Relaxed surfaces of Pb2RuO6 (P42/mnm)

Miller indices refer to the conventional cell with roughly a = 5.0 Å, c = 10.0 Å. A slab's termination, or an adsorbate's site, needn't be the most stable one. Unless it was free, the lattice is the bulk crystal's, which may come from another functional.

A (101) slab (72 O, 24 Pb and 12 Ru atoms), relaxed in r2SCAN:
108
Lattice="9.7007 0 0 4.8504 11.0748 0 0 0 26.0664" pbc="T T F"
Pb 2.46 0.357 7.159
Pb 7.31 0.357 7.159
Pb 4.805 5.91 7.166
Pb 9.655 5.91 7.166
O 1.448 2.738 7.324
O 6.298 2.738 7.324
O 5.809 8.281 7.315
O 10.659 8.28 7.315
O 3.884 3.882 7.813
O 8.734 3.882 7.814
O 8.235 9.434 7.848
O 13.085 9.434 7.848
O 6.491 5.25 8.42
O 11.342 5.25 8.42
O 5.634 10.782 8.428
O 10.485 10.782 8.428
Ru 2.408 3.403 8.628
Ru 7.258 3.403 8.628
Ru 4.868 8.939 8.641
Ru 9.718 8.938 8.641
O 3.144 1.55 8.913
O 7.994 1.55 8.914
O 4.137 7.089 8.928
O 8.987 7.089 8.928
O 5.762 2.833 9.924
O 10.613 2.833 9.924
O 6.365 8.37 9.922
O 11.215 8.37 9.922
Pb 4.839 0.868 10.132
Pb 9.689 0.868 10.132
Pb 7.284 6.403 10.134
Pb 12.135 6.403 10.134
O 3.09 4.329 10.324
O 7.94 4.329 10.324
O 9.044 9.868 10.346
O 13.894 9.868 10.346
O 1.601 0.342 11.515
O 6.452 0.343 11.515
O 5.677 5.874 11.517
O 10.528 5.874 11.517
Pb 4.816 3.841 11.589
Pb 9.666 3.842 11.588
Pb 7.311 9.382 11.59
Pb 12.161 9.382 11.59
O 3.883 1.864 11.846
O 8.734 1.864 11.846
O 3.393 7.401 11.846
O 8.243 7.4 11.846
O 1.585 3.057 12.845
O 6.436 3.057 12.846
O 10.543 8.597 12.85
O 5.693 8.597 12.85
Ru 2.425 1.289 13.033
Ru 7.276 1.289 13.033
Ru 4.85 6.826 13.033
Ru 9.701 6.826 13.033
O 4.007 5.056 13.216
O 8.858 5.056 13.216
O 8.115 10.596 13.221
O 12.966 10.596 13.221
O 0.967 0.714 14.221
O 5.817 0.714 14.221
O 6.308 6.252 14.22
O 11.158 6.252 14.221
Pb 2.39 4.27 14.477
Pb 7.241 4.27 14.477
O 4.024 7.778 14.55
O 8.874 7.778 14.55
Pb 4.885 9.811 14.478
Pb 9.735 9.811 14.478
O 3.249 2.235 14.551
O 8.099 2.235 14.552
O 5.508 3.785 15.721
O 10.358 3.785 15.721
O 6.61 9.323 15.743
O 11.461 9.323 15.742
Pb 4.862 1.71 15.934
Pb 9.712 1.71 15.935
Pb 7.266 7.25 15.932
Pb 12.117 7.25 15.932
O 3.336 5.283 16.145
O 8.186 5.283 16.145
O 8.789 10.819 16.143
O 13.639 10.819 16.143
O 5.564 6.564 17.138
O 10.414 6.564 17.138
O 1.707 1.027 17.153
O 6.557 1.028 17.153
Ru 4.833 4.714 17.425
Ru 9.683 4.714 17.425
Ru 7.293 10.249 17.439
Ru 12.143 10.25 17.439
O 4.066 2.87 17.639
O 8.917 2.87 17.639
O 8.06 8.402 17.646
O 12.91 8.402 17.646
O 6.316 4.219 18.218
O 11.167 4.218 18.218
O 5.817 9.77 18.253
O 10.667 9.771 18.252
O 8.253 10.914 18.742
O 13.103 10.914 18.742
O 3.892 5.372 18.751
O 8.742 5.372 18.751
Pb 2.39 2.22 18.908
Pb 7.241 2.22 18.908
Pb 4.896 7.742 18.901
Pb 9.747 7.743 18.9

A (110) slab (48 O, 16 Pb and 8 Ru atoms), relaxed in r2SCAN:
72
Lattice="6.8594 0 0 0 9.9562 0 0 0 28.6581" pbc="T T F"
O 3.43 4.978 7.463
O 0 1.333 7.757
O 0 8.623 7.757
Ru 0 0 8.949
Pb 0 3.322 9.001
Pb 0 6.635 9.001
Ru 3.43 4.978 9.149
Pb 3.43 1.681 9.2
Pb 3.43 8.275 9.2
O 1.801 0 9.313
O 5.058 0 9.313
O 2.183 3.617 9.479
O 4.677 3.617 9.479
O 2.183 6.339 9.479
O 4.677 6.339 9.479
O 0 1.617 10.357
O 0 8.339 10.357
O 0 4.978 10.861
O 3.43 4.978 11.349
O 3.43 1.504 11.386
O 3.43 8.452 11.386
Pb 0 1.657 12.506
Pb 0 8.299 12.506
O 1.445 0 12.593
O 5.415 0 12.593
Ru 0 4.978 12.628
Ru 3.43 0 12.654
Pb 3.43 3.311 12.65
O 1.251 3.442 12.72
O 5.608 3.442 12.72
O 1.251 6.514 12.72
O 5.608 6.514 12.72
Pb 3.43 6.646 12.65
O 3.43 1.485 13.913
O 3.43 8.471 13.913
O 3.43 4.978 14.123
O 0 4.978 14.536
O 0 1.485 14.747
O 0 8.471 14.747
O 2.178 3.442 15.94
O 4.681 3.442 15.94
O 2.178 6.514 15.94
O 4.681 6.514 15.94
Ru 0 0 16.006
Pb 0 3.311 16.009
Ru 3.43 4.978 16.032
Pb 0 6.645 16.009
O 1.985 0 16.067
O 4.874 0 16.067
Pb 3.43 1.657 16.154
Pb 3.43 8.299 16.154
O 0 1.504 17.274
O 0 4.978 17.312
O 0 8.452 17.274
O 3.43 4.978 17.799
O 3.43 1.617 18.303
O 3.43 8.339 18.303
O 1.247 3.617 19.182
O 5.612 3.617 19.182
O 1.247 6.339 19.182
O 5.612 6.339 19.182
O 1.629 0 19.348
O 5.23 0 19.348
Pb 0 1.681 19.46
Ru 0 4.978 19.512
Pb 0 8.275 19.46
Ru 3.43 0 19.712
Pb 3.43 3.321 19.659
Pb 3.43 6.635 19.659
O 3.43 1.333 20.904
O 3.43 8.623 20.904
O 0 4.978 21.198

A (111) slab (96 O, 32 Pb and 16 Ru atoms), relaxed in r2SCAN with the first 54 atoms held:
144
Lattice="6.8594 0 0 0 21.0607 0 0 0 26.9987" pbc="T T F"
O 1.455 8.296 11.144
Ru 3.43 8.296 11.144
O 5.404 8.296 11.144
Ru 0 18.827 11.144
O 1.974 18.827 11.144
O 4.885 18.827 11.144
O 0 2.947 11.389
O 3.43 13.477 11.389
Pb 0 9.858 11.682
Pb 3.43 20.389 11.682
O 3.43 6.451 11.835
O 0 16.982 11.835
Pb 0 0.91 12.227
Pb 3.43 11.441 12.227
O 2.175 1.036 12.27
O 4.684 1.036 12.27
O 1.254 11.566 12.27
O 5.605 11.566 12.27
O 0 6.151 12.706
O 3.43 16.682 12.706
Ru 3.43 2.473 12.765
O 3.43 9.324 12.825
Ru 0 13.003 12.765
O 0 19.855 12.825
O 2.175 3.909 13.26
O 4.684 3.909 13.26
Pb 0 4.035 13.303
O 1.254 14.439 13.26
O 5.605 14.439 13.26
Pb 3.43 14.565 13.303
O 0 9.024 13.695
O 3.43 19.555 13.695
Pb 3.43 5.617 13.848
Pb 0 16.147 13.848
O 0 1.999 14.141
O 3.43 12.529 14.141
Ru 0 7.179 14.386
O 1.974 7.179 14.386
O 4.885 7.179 14.386
O 1.455 17.71 14.386
Ru 3.43 17.71 14.386
O 5.404 17.71 14.386
O 3.43 1.829 14.632
O 0 12.36 14.632
Pb 3.43 8.741 14.925
Pb 0 19.272 14.925
O 0 5.334 15.078
O 3.43 15.865 15.078
Pb 0 10.324 15.47
O 2.175 10.449 15.513
O 4.684 10.449 15.513
Pb 3.43 20.854 15.47
O 1.254 20.98 15.513
O 5.605 20.98 15.513
O 1.351 9.17 7.101
O 2.073 19.697 7.108
O 3.819 0.727 7.265
O 5.105 9.163 7.285
O 6.461 11.257 7.267
O 5.182 19.695 7.288
Pb 4.704 6.911 7.574
Pb 5.584 17.441 7.575
O 6.806 4.203 7.874
Ru 6.783 9.531 7.89
O 3.481 14.734 7.874
Ru 3.504 20.061 7.891
Pb 0.018 0.426 8.318
O 3.504 4.207 8.258
Pb 3.412 10.956 8.318
O 6.784 14.737 8.259
O 6.578 7.657 8.632
O 3.709 18.184 8.632
Pb 3.477 2.183 8.879
Pb 6.812 12.713 8.879
O 1.287 2.195 9.147
O 2.142 12.725 9.147
O 5.652 2.129 9.196
O 4.636 12.66 9.196
Ru 0.018 3.633 9.444
O 3.474 7.262 9.432
Ru 3.411 14.164 9.444
O 6.814 17.793 9.432
O 0.126 10.407 9.509
O 3.307 20.938 9.509
O 1.237 4.972 10.149
O 5.617 5.008 10.115
O 2.193 15.503 10.15
O 4.672 15.538 10.115
Pb 3.411 5.119 10.15
Pb 0.019 15.65 10.15
O 3.443 10.115 10.411
O 6.847 20.645 10.411
Pb 0.011 6.747 10.6
Pb 3.419 17.277 10.6
O 3.443 3.087 10.942
O 6.846 13.617 10.943
O 3.178 5.065 15.869
O 0.252 15.595 15.869
Ru 6.857 1.368 16.02
Ru 3.432 11.899 16.02
O 6.775 8.17 16.053
O 3.515 18.701 16.053
O 1.313 2.77 16.441
O 5.635 2.867 16.403
O 2.117 13.301 16.441
O 4.654 13.397 16.403
Pb 3.489 3.047 16.463
Pb 6.8 13.578 16.463
O 3.474 7.976 16.977
O 6.815 18.506 16.977
Pb 0.151 4.494 17.103
Pb 3.279 15.025 17.103
O 3.475 1.024 17.336
O 5.204 5.963 17.338
O 6.814 11.554 17.336
O 5.085 16.494 17.338
O 1.44 6.216 17.594
O 1.989 16.746 17.594
Ru 3.397 6.057 17.744
Ru 0.033 16.588 17.744
O 6.774 0.842 17.856
O 3.515 11.372 17.856
Pb 6.597 7.587 18.238
O 0.963 9.481 18.231
Pb 3.692 18.117 18.238
O 2.466 20.011 18.231
O 3.249 4.3 18.271
O 0.181 14.83 18.271
Pb 3.133 9.309 18.735
Pb 0.297 19.839 18.735
Ru 3.34 0.427 19.122
O 6.772 4.042 19.089
Ru 0.09 10.958 19.122
O 3.516 14.572 19.089
O 3.527 6.809 19.314
O 6.763 17.34 19.314
O 4.161 1.974 19.547
O 6.128 12.505 19.547
O 5.681 9.894 19.661
O 4.608 20.424 19.66
Pb 6.441 2.099 19.81
Pb 3.848 12.629 19.81
O 1.937 0.578 20.118
O 1.493 11.109 20.117

A (103) slab (96 O, 32 Pb and 16 Ru atoms), relaxed in r2SCAN:
144
Lattice="9.7007 0 0 4.8504 17.6312 0 0 0 26.1464" pbc="T T F"
O 5.992 6.167 7.526
O 10.842 6.168 7.526
O 6.137 14.977 7.52
O 10.987 14.977 7.52
O 4.509 4.038 8.487
O 9.36 4.038 8.486
O 3.514 6.421 8.53
O 8.364 6.421 8.531
O 7.606 12.842 8.483
O 12.456 12.842 8.483
O 8.619 15.215 8.51
O 13.469 15.215 8.51
Pb 2.457 2.791 8.834
Pb 7.307 2.791 8.834
Pb 4.825 11.618 8.828
Pb 9.675 11.619 8.828
Ru 7.048 14.482 8.848
Ru 11.899 14.482 8.849
Ru 5.081 5.668 8.853
Ru 9.931 5.669 8.854
Pb 2.562 8.515 8.89
Pb 7.413 8.515 8.89
Pb 9.555 17.324 8.9
Pb 14.405 17.324 8.9
O 1.73 4.676 9.747
O 6.581 4.676 9.746
O 5.713 7.439 9.735
O 10.563 7.439 9.735
O 6.425 16.262 9.724
O 11.275 16.262 9.724
O 5.549 13.5 9.752
O 10.399 13.5 9.752
O 0.883 1.613 10.037
O 5.733 1.613 10.037
O 6.385 10.427 10.039
O 11.235 10.427 10.039
O 3.446 2.739 10.913
O 8.297 2.739 10.913
O 4.3 5.635 10.891
O 9.15 5.635 10.891
O 3.825 11.559 10.906
O 8.676 11.559 10.906
O 7.832 14.457 10.882
O 12.682 14.457 10.882
O 3.989 0.009 11.013
O 8.839 0.01 11.014
O 3.294 8.832 11.006
O 8.144 8.831 11.006
Ru 4.874 1.634 11.664
Ru 9.724 1.634 11.664
Pb 2.582 4.578 11.714
Pb 7.432 4.578 11.714
Pb 4.908 7.501 11.726
Pb 9.758 7.501 11.726
Ru 7.252 10.45 11.66
Ru 12.103 10.45 11.66
Pb 4.691 13.39 11.715
Pb 9.541 13.389 11.715
Pb 7.214 16.317 11.724
Pb 12.064 16.317 11.724
O 0.923 3.257 12.397
O 5.773 3.257 12.397
O 6.353 12.073 12.398
O 11.204 12.073 12.398
O 1.453 0.491 12.491
O 6.304 0.491 12.491
O 5.827 9.303 12.492
O 10.677 9.303 12.492
O 6.491 6.321 12.66
O 11.341 6.321 12.66
O 5.632 15.137 12.655
O 10.482 15.137 12.655
O 4.069 1.729 13.492
O 8.919 1.73 13.492
O 3.21 10.545 13.486
O 8.061 10.545 13.486
O 3.347 4.793 13.749
O 8.198 4.794 13.749
O 3.874 7.564 13.654
O 8.724 7.564 13.655
O 3.928 13.609 13.749
O 8.778 13.609 13.75
O 8.247 16.376 13.656
O 13.098 16.376 13.656
Pb 2.486 0.549 14.422
Pb 7.337 0.55 14.422
Pb 5.009 3.477 14.431
Pb 9.86 3.477 14.431
Pb 4.793 9.365 14.421
Pb 9.643 9.365 14.42
Pb 7.119 12.289 14.433
Pb 11.969 12.289 14.433
Ru 2.448 6.417 14.486
Ru 7.299 6.416 14.486
Ru 4.827 15.232 14.483
Ru 9.677 15.232 14.483
O 6.407 8.035 15.141
O 11.257 8.035 15.141
O 5.712 16.857 15.133
O 10.563 16.857 15.133
O 5.876 5.307 15.24
O 10.726 5.308 15.24
O 6.254 14.128 15.233
O 11.105 14.127 15.234
O 1.869 2.41 15.265
O 6.719 2.41 15.265
O 5.4 11.232 15.256
O 10.251 11.232 15.256
O 3.316 6.44 16.107
O 8.166 6.44 16.107
O 8.818 15.254 16.11
O 13.669 15.253 16.109
O 3.276 0.605 16.423
O 8.126 0.605 16.423
O 4.152 3.367 16.395
O 9.002 3.367 16.395
O 3.988 9.427 16.412
O 8.838 9.427 16.411
O 7.971 12.19 16.4
O 12.821 12.19 16.4
Pb 4.996 17.174 17.246
Pb 9.846 17.174 17.246
Ru 2.652 2.385 17.298
Ru 7.503 2.385 17.298
Pb 4.876 5.248 17.319
Pb 9.726 5.248 17.319
Pb 7.138 8.352 17.256
Pb 11.989 8.352 17.256
Ru 4.62 11.198 17.293
Ru 9.47 11.198 17.293
Pb 7.244 14.076 17.312
Pb 12.094 14.076 17.312
O 1.082 1.652 17.637
O 5.932 1.652 17.637
O 6.187 10.445 17.617
O 11.037 10.445 17.616
O 2.095 4.024 17.663
O 6.945 4.024 17.663
O 5.192 12.829 17.659
O 10.042 12.829 17.66
O 3.564 1.889 18.626
O 8.414 1.889 18.626
O 3.709 10.699 18.621
O 8.559 10.698 18.62

A (201) slab (120 O, 40 Pb and 20 Ru atoms), relaxed in r2SCAN:
180
Lattice="9.7007 0 0 4.8504 20.4946 0 0 0 27.7363" pbc="T T F"
O 8.422 19.537 7.388
O 13.273 19.537 7.39
O 5.927 18.156 7.484
O 10.777 18.156 7.483
Pb 4.84 15.993 7.729
Pb 9.69 15.993 7.729
O 1.096 0.196 8.107
O 5.945 0.196 8.107
Ru 4.886 19.272 8.388
Ru 9.735 19.272 8.387
O 6.322 12.99 8.528
O 11.172 12.99 8.528
Pb 7.266 10.628 8.904
Pb 12.116 10.628 8.904
O 3.909 14.188 8.916
O 8.759 14.188 8.916
O 6.498 15.633 9.139
O 11.348 15.634 9.138
Pb 4.812 1.967 9.193
Pb 9.663 1.967 9.193
O 8.988 17.556 9.173
O 13.839 17.555 9.173
Ru 7.24 13.886 9.719
Ru 12.091 13.887 9.718
O 5.82 7.606 9.833
O 10.67 7.606 9.833
O 4.132 0.001 9.869
O 8.983 0.001 9.87
O 3.376 8.817 9.981
O 8.226 8.817 9.981
O 6.33 18.923 10.002
O 11.18 18.923 10.001
Pb 4.737 5.381 10.102
Pb 9.587 5.381 10.102
O 5.602 10.287 10.313
O 10.452 10.287 10.313
O 3.115 12.125 10.393
O 7.966 12.125 10.393
Pb 7.326 17.14 10.543
Pb 12.176 17.14 10.542
O 1.587 1.885 10.713
O 6.437 1.885 10.713
Ru 4.819 8.557 10.935
Ru 9.67 8.557 10.935
O 3.832 3.375 10.969
O 8.683 3.374 10.969
O 5.772 13.627 11.09
O 10.623 13.627 11.09
O 7.939 15.186 11.213
O 12.789 15.186 11.213
Pb 7.281 20.367 11.231
Pb 12.132 20.367 11.23
O 1.597 4.84 11.405
O 6.447 4.84 11.405
O 4.115 6.823 11.639
O 8.965 6.824 11.639
Pb 4.817 11.767 11.728
Pb 9.667 11.767 11.728
Ru 2.397 3.118 12.034
Ru 7.247 3.118 12.033
O 5.695 16.937 12.029
O 10.545 16.937 12.029
O 8.26 18.511 12.013
O 13.11 18.512 12.013
O 6.369 8.259 12.317
O 11.22 8.259 12.317
O 4.172 9.762 12.39
O 9.023 9.762 12.39
Pb 4.825 14.982 12.502
Pb 9.675 14.982 12.503
O 3.163 1.385 12.637
O 8.013 1.385 12.637
O 5.699 19.883 12.706
O 10.55 19.883 12.705
Pb 2.346 6.347 12.866
Pb 7.196 6.347 12.866
O 6.457 11.541 13.173
O 11.307 11.541 13.173
O 3.889 13.104 13.171
O 8.739 13.104 13.171
O 0.922 2.842 13.278
O 5.772 2.842 13.278
Ru 4.843 18.202 13.27
Ru 9.694 18.202 13.27
O 3.151 4.371 13.381
O 8.002 4.371 13.381
Pb 2.427 9.569 13.748
Pb 7.277 9.569 13.748
O 4.013 16.517 13.845
O 8.864 16.517 13.845
O 6.434 14.472 13.888
O 11.285 14.472 13.888
Pb 4.862 0.935 13.975
Pb 9.712 0.935 13.975
O 5.575 6.118 14.344
O 10.425 6.118 14.344
O 3.352 7.651 14.457
O 8.203 7.651 14.457
Ru 7.262 12.79 14.456
Ru 12.112 12.79 14.456
O 6.32 17.891 14.56
O 11.171 17.891 14.561
O 8.886 19.461 14.556
O 13.736 19.461 14.556
Pb 4.775 4.141 14.857
Pb 9.626 4.141 14.857
O 3.268 11.11 15.029
O 8.118 11.11 15.029
O 5.583 9.107 15.093
O 10.434 9.107 15.093
Pb 7.252 16.01 15.221
Pb 12.103 16.01 15.222
O 1.742 0.739 15.373
O 6.592 0.739 15.374
O 3.946 2.233 15.408
O 8.796 2.233 15.408
Ru 4.813 7.378 15.69
Ru 9.663 7.378 15.69
O 5.826 12.477 15.718
O 10.676 12.477 15.718
O 8.111 14.058 15.709
O 12.961 14.058 15.709
Pb 7.26 19.225 16
Pb 12.111 19.225 16
O 1.689 3.672 16.093
O 6.539 3.671 16.094
O 4.021 5.654 16.32
O 8.871 5.654 16.32
Pb 4.846 10.624 16.5
Pb 9.697 10.624 16.5
O 5.514 15.807 16.503
O 10.364 15.807 16.503
O 8.204 17.362 16.641
O 13.054 17.361 16.641
O 6.259 7.116 16.738
O 11.109 7.115 16.738
Ru 2.397 1.939 16.809
Ru 7.247 1.939 16.809
O 4.014 8.605 17.023
O 8.864 8.605 17.023
Pb 4.903 13.854 17.181
Pb 9.753 13.854 17.181
O 5.546 18.862 17.318
O 10.396 18.862 17.318
O 3.182 0.208 17.431
O 8.033 0.208 17.431
Pb 2.309 5.117 17.627
Pb 7.16 5.117 17.627
O 3.899 12.073 17.73
O 8.749 12.073 17.73
O 0.968 1.714 17.792
O 5.818 1.714 17.793
O 6.556 10.496 17.843
O 11.406 10.496 17.843
O 3.423 2.896 17.875
O 8.273 2.896 17.875
Ru 4.827 17.102 17.999
Ru 9.677 17.102 17.999
Pb 2.37 8.533 18.531
Pb 7.22 8.533 18.531
O 6.562 13.441 18.56
O 11.412 13.441 18.56
O 4.085 15.36 18.592
O 8.936 15.36 18.592
O 6.351 16.793 18.792
O 11.201 16.793 18.791
Pb 4.868 20.346 18.818
Pb 9.718 20.346 18.818
O 8.774 18.006 19.202
O 13.625 18.006 19.202
Ru 7.32 11.723 19.336
Ru 12.17 11.723 19.336
O 3.52 10.298 19.61
O 8.37 10.298 19.61
Pb 7.272 15.013 19.997
Pb 12.122 15.013 19.997
O 5.993 11.445 20.315
O 10.844 11.445 20.315
O 3.499 12.833 20.252
O 8.349 12.832 20.252

A (001) slab (48 O, 16 Pb and 8 Ru atoms), relaxed in r2SCAN:
72
Lattice="6.8594 0 0 0 6.8594 0 0 0 32.6587" pbc="T T F"
Pb 3.347 1.072 6.959
Pb 0.134 3.576 7.084
O 2.29 3.192 7.467
O 1.334 6.847 7.6
O 4.774 3.158 7.769
O 5.447 6.816 7.798
Ru 0.03 0.019 8.784
O 0.067 1.991 8.813
O 3.313 5.321 8.824
Ru 3.474 3.545 8.906
O 0.084 4.86 8.86
O 3.376 1.491 9.072
O 2.206 3.417 10.435
O 1.27 6.834 10.414
O 5.638 6.856 10.447
Pb 0.023 3.396 10.463
O 4.723 3.597 10.483
Pb 3.468 6.815 10.49
Pb 3.453 3.399 12.216
Pb 0.037 6.827 12.185
O 3.456 1.233 12.318
O 0.02 2.147 12.3
O 0.062 4.656 12.303
O 3.42 5.582 12.332
Ru 0.028 3.406 13.815
O 2.005 3.392 13.848
O 4.913 3.417 13.841
Ru 3.451 6.844 13.827
O 5.43 6.827 13.828
O 1.472 6.856 13.841
O 0.017 2.152 15.34
O 0.031 4.667 15.333
O 3.449 5.579 15.347
O 3.466 1.233 15.355
Pb 3.46 3.406 15.498
Pb 0.012 6.841 15.488
Pb 0.021 3.415 17.136
Pb 3.447 6.826 17.156
O 2.194 3.416 17.291
O 4.709 3.402 17.298
O 1.276 6.828 17.288
O 5.623 6.842 17.297
O 3.434 1.424 18.803
O 0.035 1.956 18.789
Ru 3.443 3.403 18.815
O 0.011 4.865 18.796
O 3.46 5.379 18.815
Ru 0.023 6.84 18.818
O 5.633 0.009 20.333
O 2.192 3.404 20.328
O 4.705 3.368 20.319
O 1.284 6.833 20.336
Pb 0.028 3.403 20.42
Pb 3.463 6.845 20.457
Pb 3.47 3.415 22.149
O 3.462 1.216 22.228
O 0.001 2.155 22.204
O 6.7 4.669 22.156
O 3.433 5.585 22.196
Pb 0.035 6.828 22.171
O 1.94 3.312 23.568
Ru 6.741 3.417 23.733
O 1.44 0.016 23.823
O 5.43 0.022 23.779
O 4.964 3.276 23.817
Ru 3.414 6.835 23.857
O 3.469 5.395 24.847
O 0.282 4.714 24.871
O 3.447 1.283 25.035
O 0.23 2.231 25.168
Pb 6.719 0.072 25.551
Pb 2.353 3.297 25.681

A (112) slab (48 O, 16 Pb and 8 Ru atoms, net moment 1.7 μB), relaxed in r2SCAN with the first 29 atoms held:
72
Lattice="6.8594 0 0 0 12.0904 0 0 0 25.7252" pbc="T T F"
Pb 0 4.892 10.992
O 0 8.738 11
Pb 0 10.938 10.992
O 2.175 11.047 11.067
O 4.684 11.047 11.067
O 3.43 8.216 11.758
Ru 3.43 0.208 11.929
O 1.455 6.253 11.929
Ru 3.43 6.253 11.929
O 5.404 6.253 11.929
O 3.43 4.29 12.1
O 2.175 1.459 12.791
O 4.684 1.459 12.791
Pb 0 1.568 12.867
O 0 3.768 12.859
Pb 0 7.613 12.867
O 0 11.472 13.128
O 3.43 11.178 13.555
Pb 3.43 2.946 13.816
O 3.43 6.792 13.824
Pb 3.43 8.992 13.816
O 1.254 9.101 13.892
O 5.605 9.101 13.892
O 0 6.27 14.583
Ru 0 4.307 14.754
O 1.974 4.307 14.754
O 4.885 4.307 14.754
Ru 0 10.352 14.754
O 0 2.344 14.924
O 6.82 8.34 7.272
Pb 6.115 11.277 7.265
O 0.028 3.198 7.608
O 3.284 2.879 8.017
Pb 3.423 6.808 8.064
O 3.791 10.949 8.084
O 1.041 0.787 8.313
Pb 3.2 0.828 8.374
O 5.482 0.989 8.443
Ru 6.797 2.249 8.963
Ru 0.01 8.195 8.993
O 4.843 8.234 9.012
O 2.033 8.284 8.979
O 0 10.224 8.997
O 0.047 6.428 9.302
O 1.203 3.313 10.034
O 5.589 3.364 9.991
Pb 3.393 3.552 10.025
O 3.414 5.737 10.016
Pb 3.451 9.596 9.966
O 3.38 1.363 10.426
O 6.847 1.017 10.791
O 1.327 11.624 15.579
Pb 3.467 11.729 15.642
Pb 3.418 5.56 15.747
O 5.645 11.641 15.673
O 3.2 1.881 15.904
O 3.53 9.526 16.042
O 2.253 7.363 16.158
O 6.799 9.381 16.356
O 0.045 4.536 16.544
Pb 0.582 1.39 16.771
Pb 0.035 7.114 16.794
O 4.396 6.839 17.341
O 3.632 3.98 17.436
Ru 3.294 8.275 17.457
O 3.83 0.137 17.683
Ru 3.764 2.202 17.699
Pb 5.837 10.912 17.987
O 5.427 2.158 18.134
O 4.686 9.151 18.316
O 2.091 8.268 18.622
O 2.523 2.078 18.845

A (001) slab (48 O, 16 Pb and 8 Ru atoms), relaxed in r2SCAN:
72
Lattice="6.8594 0 0 0 6.8594 0 0 0 34.3324" pbc="T T F"
O 2.012 4.355 6.348
O 3.968 2.085 6.393
Ru 3.091 3.319 7.151
O 4.124 4.197 8.32
O 2.213 2.572 8.506
Pb 6.801 4.515 8.508
Pb 3.546 0.038 8.74
O 5.799 6.513 8.899
O 1.559 5.897 9.189
Pb 0.198 0.069 10.538
Pb 3.28 3.449 10.5
O 3.414 1.228 10.739
O 0.138 2.201 10.695
O 6.677 4.701 10.838
O 3.73 5.599 10.842
O 4.856 3.252 12.147
Ru 6.818 3.389 12.129
O 5.512 0.161 12.208
O 1.957 3.537 12.225
O 1.554 6.757 12.238
Ru 3.562 6.851 12.176
O 0.086 2.138 13.724
O 6.752 4.659 13.709
O 3.597 5.597 13.732
O 3.43 1.261 13.753
Pb 3.479 3.422 13.814
Pb 0.061 6.826 13.832
Pb 3.487 0 15.511
Pb 0.043 3.404 15.481
O 4.735 3.407 15.631
O 2.215 3.45 15.623
O 1.314 6.811 15.638
O 5.653 6.852 15.639
O 0.048 1.954 17.137
Ru 3.477 3.43 17.142
O 0.049 4.856 17.14
O 3.478 1.449 17.156
O 3.478 5.406 17.153
Ru 0.048 6.832 17.151
O 2.223 3.41 18.654
O 4.743 3.452 18.655
O 5.645 6.812 18.669
O 1.305 6.856 18.661
Pb 0.057 3.403 18.782
Pb 3.473 6.858 18.812
O 0 2.141 20.54
Pb 3.49 3.437 20.461
Pb 0.05 6.84 20.479
O 3.516 1.265 20.569
O 0.167 4.665 20.561
O 3.322 5.603 20.584
O 1.427 0.15 22.145
O 2.083 3.241 22.085
Ru 0.132 3.41 22.117
O 4.983 3.505 22.055
O 5.387 6.726 22.068
Ru 3.389 0.014 22.164
O 0.301 4.663 23.451
O 3.248 5.561 23.455
O 3.568 1.202 23.598
O 6.844 2.175 23.554
Pb 3.628 3.333 23.755
Pb 6.711 6.813 23.793
O 4.988 4.364 25.105
O 2.369 3.75 25.393
Pb 0.116 3.364 25.553
O 5.646 0.832 25.787
Pb 3.371 5.747 25.785
O 0.693 6.063 25.977
Ru 6.521 0.086 27.144
O 0.54 1.32 27.899
O 5.44 5.913 27.949
